Relaxed structures from a DFT study of a free-standing 0.62 nm diameter [100] nanowire of TaAs (I41md); 6 atoms per repeat

They can include metastable forms, forms that only their symmetry keeps from distorting, and reference structures, such as a clean host or a free molecule. Many lattices were held, and may come from another functional.

A wire (3 As and 3 Ta atoms), relaxed in PBEsol:
6
Lattice="3.4446 0 0 0 15 0 0 -7.5 12.9904" pbc="T F F"
Ta 0 3.75 5.027
As 1.722 1.772 5.366
As 1.722 5.728 5.366
Ta 0 2.439 7.236
Ta 0 5.061 7.236
As 1.722 3.75 8.741

A wire (3 As and 3 Ta atoms), relaxed in r2SCAN:
6
Lattice="3.4446 0 0 0 15 0 0 -7.5 12.9904" pbc="T F F"
Ta 0 3.75 4.997
As 1.722 1.781 5.359
As 1.722 5.719 5.359
Ta 0 2.452 7.244
Ta 0 5.048 7.243
As 1.722 3.75 8.77
